Relaxed surfaces of SiLi2S3 (Cmc21)

Miller indices refer to the conventional cell with roughly a = 11.7 Å, b = 6.7 Å, c = 5.9 Å. A slab's termination, or an adsorbate's site, needn't be the most stable one. Unless it was free, the lattice is the bulk crystal's, which may come from another functional.

A (100) slab (8 Li, 12 S and 4 Si atoms), relaxed in r2SCAN+rVV10:
24
Lattice="5.9507 0 0 0 6.7215 0 0 0 23.675" pbc="T T F"
S 2.391 1.981 7.086
S 5.366 4.74 7.086
Li 0.06 2.441 7.329
Li 3.035 4.28 7.329
Si 2.841 1.123 8.908
Si 5.816 5.598 8.908
S 5.058 0.933 9.019
S 2.083 5.789 9.019
S 2.299 2.114 10.656
S 5.275 4.607 10.656
Li 5.874 2.29 10.928
Li 2.898 4.431 10.928
Li 2.898 1.07 12.747
Li 5.874 5.651 12.747
S 5.275 1.246 13.019
S 2.299 5.475 13.019
S 2.083 2.428 14.656
S 5.058 4.293 14.656
Si 5.816 2.238 14.767
Si 2.841 4.484 14.767
Li 3.035 0.919 16.346
Li 0.06 5.802 16.346
S 5.366 1.379 16.589
S 2.391 5.342 16.589

A (010) slab (16 Li, 24 S and 8 Si atoms), relaxed in r2SCAN+rVV10:
48
Lattice="5.9507 0 0 0 11.5714 0 0 0 25.6041" pbc="T T F"
S 2.088 0 6.899
S 2.441 4.031 7.252
S 2.441 7.541 7.252
Li 0.106 3.82 7.363
Li 0.106 7.751 7.363
Si 0.264 0 7.731
S 5.249 1.741 8.199
S 5.249 9.83 8.199
Li 2.827 1.864 8.314
Si 2.848 5.786 8.255
Li 2.827 9.707 8.314
S 5.095 5.786 8.502
S 2.101 5.786 10.344
Li 5.852 1.948 10.557
Si 5.849 5.786 10.551
Li 5.852 9.624 10.557
S 2.294 1.76 10.71
S 2.294 9.811 10.71
S 5.297 4.044 11.534
S 5.297 7.528 11.534
Si 2.804 0 11.678
Li 2.904 3.885 11.731
Li 2.904 7.686 11.731
S 5.025 0 11.87
S 2.049 0 13.734
Si 5.78 0 13.926
Li 5.88 3.885 13.874
Li 5.88 7.686 13.874
S 2.322 4.044 14.07
S 2.322 7.528 14.07
S 5.269 1.76 14.894
S 5.269 9.811 14.894
Li 2.876 1.948 15.047
Li 2.876 9.624 15.047
Si 2.874 5.786 15.053
S 5.077 5.786 15.26
S 2.12 5.786 17.102
Li 5.802 1.864 17.29
Si 5.823 5.786 17.349
Li 5.802 9.707 17.29
S 2.274 1.741 17.405
S 2.274 9.83 17.405
Si 3.239 0 17.873
Li 3.081 3.82 18.241
Li 3.081 7.751 18.241
S 5.417 4.031 18.352
S 5.417 7.541 18.352
S 5.063 0 18.705
